Relaxed structures from a DFT study of the aqueous cleavage of the Si-N bond of Si(OH)3-NHSi(OH)3 (a cluster model of silicon nitride) by OH⁻; 3 further explicit waters

They can include metastable forms and fragments. Learned potentials proposed many of the starting structures.

The reactants' complex (14 H, 1 N, 10 O and 2 Si atoms, charge -1, singlet), relaxed in B3LYP-D4 in a continuum of water:
27
pbc="F F F"
O -0.422 1.829 1.456
Si -1.332 1.209 0.189
O -0.629 1.422 -1.217
O -2.783 2.012 0.353
N -1.637 -0.444 0.604
Si -0.663 -1.846 0.64
O 0.179 -2.08 2.03
O 0.447 -1.797 -0.571
O -1.694 -3.125 0.509
O -0.313 -0.586 -2.805
O 1.636 0.191 2.42
O 2.75 -0.251 -0.073
O 1.905 2.079 -1.274
H -0.096 2.735 1.347
H -1.174 -0.874 -3.143
H -3.4 1.939 -0.39
H -2.494 -0.55 1.152
H 0.752 -1.311 2.29
H 0.15 -1.445 -1.459
H -1.356 -4.006 0.73
H -0.502 0.237 -2.236
H 2.156 0.088 1.585
H 0.93 0.829 2.171
H 2.007 -0.855 -0.29
H 2.516 0.589 -0.539
H 2.148 2.153 -2.209
H 0.918 1.856 -1.272

The products' complex (14 H, 1 N, 10 O and 2 Si atoms, charge -1, singlet), relaxed in B3LYP-D4 in a continuum of water:
27
pbc="F F F"
O 1.544 2 -0.637
Si 0.369 1.73 0.492
O -0.126 3.236 0.985
O -0.903 0.918 -0.026
N 1.159 0.83 1.768
Si -0.054 -2.394 0.538
O 0.001 -3.769 1.43
O -0.296 -2.837 -1.024
O -1.24 -1.412 1.079
O -3.302 2.045 -0.232
O -0.582 -0.422 -2.287
O 1.402 -1.658 0.687
O 2.193 -0.443 -1.791
H 2.076 -0.982 -0.98
H 0.548 3.834 1.342
H -1.193 -0.475 0.691
H 2.063 1.199 2.07
H -0.712 -4.417 1.327
H -0.463 -2.072 -1.628
H 0.596 0.665 2.606
H -3.283 2.835 0.329
H -0.766 0.162 -1.489
H -1.226 -0.179 -2.968
H -2.389 1.648 -0.14
H 1.386 -0.752 1.145
H 1.306 -0.474 -2.209
H 1.891 1.186 -1.077

An intermediate (14 H, 1 N, 10 O and 2 Si atoms, charge -1, singlet), relaxed in B3LYP-D4 in a continuum of water:
27
pbc="F F F"
O 0.356 -3.69 0.051
Si 0.21 -2.103 0.499
O 1.551 -1.59 1.309
O -1.079 -2.195 1.506
N -0.025 -1.04 -0.814
Si 0.722 0.459 -1.336
O 1.438 0.642 -2.865
O 0.741 1.825 -0.298
O -0.843 0.952 -2.05
O 2.29 -0.039 -0.611
O -1.945 0.284 2.156
O 0.735 1.072 2.36
O -2.81 1.283 -0.269
H 1.047 -3.897 -0.596
H 2.056 -0.978 0.689
H -1.459 -1.316 1.779
H -0.924 -1.184 -1.272
H 2.382 0.429 -2.851
H -0.038 2.387 -0.414
H -0.765 1.66 -2.704
H 2.869 0.71 -0.412
H -2.247 0.672 1.298
H -1.046 0.66 2.301
H 1.088 0.164 2.294
H 0.793 1.405 1.431
H -3.01 2.229 -0.224
H -2.089 1.2 -0.956

An intermediate (14 H, 1 N, 10 O and 2 Si atoms, charge -1, singlet), relaxed in B3LYP-D4 in a continuum of water:
27
pbc="F F F"
O 1.189 1.977 -1.037
Si 0 1.671 0.051
O -0.386 3.117 0.749
O -1.294 0.93 -0.481
N 0.727 0.631 1.329
Si 0.731 -1.448 1.267
O 0.829 -3.173 1.369
O 1.974 -1.261 0.133
O 1.112 -1.269 2.894
O -3.77 1.609 0.218
O -1.143 -0.435 -2.753
O -0.83 -1.421 0.711
O 1.614 -0.297 -2.457
H 1.747 -0.754 -1.597
H 0.336 3.691 1.044
H 1.205 -2.123 3.341
H 1.7 0.901 1.503
H 0.412 -3.635 0.629
H 2.413 -2.106 -0.044
H 0.248 0.825 2.214
H -4.219 0.767 0.38
H -1.463 0.123 -3.476
H -1.252 0.118 -1.924
H -2.838 1.353 -0.037
H -1.13 -0.574 0.285
H 0.661 -0.441 -2.672
H 1.428 1.224 -1.639
